Relaxed surfaces of CsTa3N12Si6 (P-62m)

Miller indices refer to the conventional cell with roughly a = 5.1 Å, c = 12.5 Å. A slab's termination, or an adsorbate's site, needn't be the most stable one. Unless it was free, the lattice is the bulk crystal's, which may come from another functional.

A (0001) slab (2 Cs, 24 N, 12 Si and 6 Ta atoms, net moment 0.3 μB), relaxed in r2SCAN:
44
Lattice="5.1068 0 0 0 8.8453 0 0 0 29.1275" pbc="T T F"
Cs 5.101 0 8.426
N 3.407 0 11.049
N 0.845 1.462 11.043
N 3.409 2.94 11.047
N 0.855 4.423 11.042
N 3.409 5.905 11.047
N 0.845 7.384 11.043
Si 1.705 0 11.627
Si 4.25 1.486 11.622
Si 1.705 2.955 11.58
Si 4.261 4.423 11.575
Si 1.705 5.891 11.58
Si 4.25 7.359 11.622
N 1.702 0 13.315
N 4.257 1.466 13.312
N 1.702 2.939 13.285
N 4.258 4.423 13.282
N 1.702 5.906 13.285
N 4.257 7.38 13.312
Ta 2.554 4.423 14.54
Ta 0 0 14.588
Ta 2.554 1.474 14.573
Ta 0 2.948 14.555
Ta 0 5.897 14.555
Ta 2.554 7.371 14.573
N 1.704 0 15.846
N 4.255 1.484 15.843
N 1.703 2.957 15.815
N 4.256 4.423 15.813
N 1.703 5.888 15.815
N 4.255 7.362 15.843
Si 4.259 1.468 17.547
Si 1.697 2.936 17.505
Si 4.258 4.423 17.501
Si 1.697 5.909 17.505
Si 4.259 7.377 17.547
Si 1.708 0 17.553
N 3.409 0 18.086
N 0.855 1.482 18.081
N 3.399 2.961 18.084
N 0.853 4.423 18.079
N 3.399 5.884 18.084
N 0.855 7.363 18.081
Cs 2.547 4.423 20.701

A (0001) slab with O added as an adsorbate (4 Cs, 48 N, 1 O, 24 Si and 12 Ta atoms, net moment 1.3 μB), relaxed in r2SCAN with the first 50 atoms held:
89
Lattice="5.1068 8.8453 0 -5.1068 8.8453 0 0 0 29.1275" pbc="T T F"
Cs -0.006 8.845 7.176
Cs 5.101 8.845 7.176
N -1.698 2.94 9.797
N 0.855 4.423 9.792
N -1.698 5.905 9.797
N 3.409 5.905 9.797
N -4.262 7.384 9.793
N 0.845 7.384 9.793
N -1.7 8.845 9.799
N 3.407 8.845 9.799
N -4.262 10.307 9.793
N 0.845 10.307 9.793
N -1.698 11.786 9.797
N 0.855 13.268 9.792
Si 1.705 2.955 10.33
Si -0.846 4.423 10.325
Si -3.401 5.891 10.33
Si 1.705 5.891 10.33
Si 1.705 11.8 10.33
Si -0.846 13.268 10.325
Si -0.856 1.486 10.372
Si -0.856 7.359 10.372
Si -3.402 8.845 10.377
Si 1.705 8.845 10.377
Si -0.856 10.332 10.372
Si -0.856 16.204 10.372
N -0.849 4.423 12.032
N -3.405 5.906 12.035
N 1.702 5.906 12.035
N -3.405 11.784 12.035
N 1.702 11.784 12.035
N -0.849 13.268 12.032
N -0.85 7.38 12.062
N 4.257 7.38 12.062
N -3.404 8.845 12.065
N 1.702 8.845 12.065
N -0.85 10.311 12.062
N 4.257 10.311 12.062
Ta 0 0 13.338
Ta 0 2.948 13.305
Ta -2.553 4.423 13.29
Ta 2.554 4.423 13.29
Ta 0 5.897 13.305
Ta -2.553 7.371 13.323
Ta 2.554 7.371 13.323
Ta 0 8.845 13.338
Ta -2.553 10.319 13.323
Ta 2.554 10.319 13.323
Ta 0 11.794 13.305
Ta 0 14.742 13.305
N -0.85 1.486 14.585
N 1.7 2.954 14.561
N -0.858 4.423 14.559
N 1.7 5.892 14.561
N -0.85 7.359 14.585
N -3.404 8.845 14.587
N 1.703 8.846 14.587
N -0.849 10.331 14.585
N 1.698 11.8 14.564
N -0.859 13.268 14.563
N 1.698 14.736 14.564
N -0.849 16.205 14.585
Si -0.85 1.472 16.302
Si 1.697 2.942 16.271
Si -0.853 4.423 16.27
Si 1.697 5.903 16.271
Si -0.85 7.373 16.302
Si 4.256 7.374 16.302
Si -3.401 8.845 16.305
Si 1.706 8.845 16.305
Si -0.851 10.317 16.302
Si 1.697 11.789 16.274
Si -0.854 13.268 16.274
Si 1.697 14.747 16.274
N 0.854 1.48 16.81
N 0.851 4.423 16.8
N -1.709 5.888 16.813
N 3.397 5.889 16.816
N 0.854 7.365 16.81
N -1.699 8.845 16.817
N 3.408 8.846 16.817
N 0.853 10.325 16.813
N -1.71 11.801 16.816
N 3.398 11.803 16.813
N 0.849 13.268 16.811
N 0.853 16.21 16.813
Cs -2.412 4.423 19.772
Cs 2.24 4.423 19.771
O -0.095 4.423 20.793

A (0001) slab (4 Cs, 48 N, 24 Si and 12 Ta atoms, net moment 0.3 μB), relaxed in r2SCAN with the first 50 atoms held:
88
Lattice="5.1068 8.8453 0 -5.1068 8.8453 0 0 0 29.1275" pbc="T T F"
Cs -0.006 8.845 7.176
Cs 5.101 8.845 7.176
N -1.698 2.94 9.797
N 0.855 4.423 9.792
N -1.698 5.905 9.797
N 3.409 5.905 9.797
N -4.262 7.384 9.793
N 0.845 7.384 9.793
N -1.7 8.845 9.799
N 3.407 8.845 9.799
N -4.262 10.307 9.793
N 0.845 10.307 9.793
N -1.698 11.786 9.797
N 0.855 13.268 9.792
Si 1.705 2.955 10.33
Si -0.846 4.423 10.325
Si -3.401 5.891 10.33
Si 1.705 5.891 10.33
Si 1.705 11.8 10.33
Si -0.846 13.268 10.325
Si -0.856 1.486 10.372
Si -0.856 7.359 10.372
Si -3.402 8.845 10.377
Si 1.705 8.845 10.377
Si -0.856 10.332 10.372
Si -0.856 16.204 10.372
N -0.849 4.423 12.032
N -3.405 5.906 12.035
N 1.702 5.906 12.035
N -3.405 11.784 12.035
N 1.702 11.784 12.035
N -0.849 13.268 12.032
N -0.85 7.38 12.062
N 4.257 7.38 12.062
N -3.404 8.845 12.065
N 1.702 8.845 12.065
N -0.85 10.311 12.062
N 4.257 10.311 12.062
Ta 0 0 13.338
Ta 0 2.948 13.305
Ta -2.553 4.423 13.29
Ta 2.554 4.423 13.29
Ta 0 5.897 13.305
Ta -2.553 7.371 13.323
Ta 2.554 7.371 13.323
Ta 0 8.845 13.338
Ta -2.553 10.319 13.323
Ta 2.554 10.319 13.323
Ta 0 11.794 13.305
Ta 0 14.742 13.305
N -0.852 1.484 14.592
N 1.702 2.958 14.566
N -0.855 4.423 14.564
N 1.702 5.887 14.566
N -0.852 7.361 14.592
N -3.401 8.849 14.596
N 1.706 8.842 14.596
N -0.851 10.329 14.593
N 1.703 11.801 14.566
N -0.851 13.268 14.565
N 1.703 14.734 14.566
N -0.851 16.207 14.593
Si -0.848 1.468 16.298
Si -0.85 4.423 16.253
Si -3.41 5.909 16.256
Si 1.697 5.908 16.256
Si -0.848 7.377 16.298
Si 4.259 7.377 16.298
Si -3.399 8.846 16.304
Si 1.708 8.844 16.304
Si -0.848 10.314 16.298
Si -3.41 11.782 16.256
Si 1.696 11.781 16.256
Si -0.849 13.268 16.254
N 0.855 1.483 16.831
N -1.709 2.961 16.834
N 0.853 4.423 16.829
N -1.709 5.884 16.834
N -4.251 7.364 16.831
N 0.855 7.363 16.831
N -1.698 8.845 16.835
N 3.409 8.845 16.835
N 0.856 10.327 16.831
N -1.708 11.806 16.835
N 0.853 13.268 16.829
N -1.708 14.73 16.835
Cs 2.544 4.423 19.463
Cs 2.543 13.268 19.463
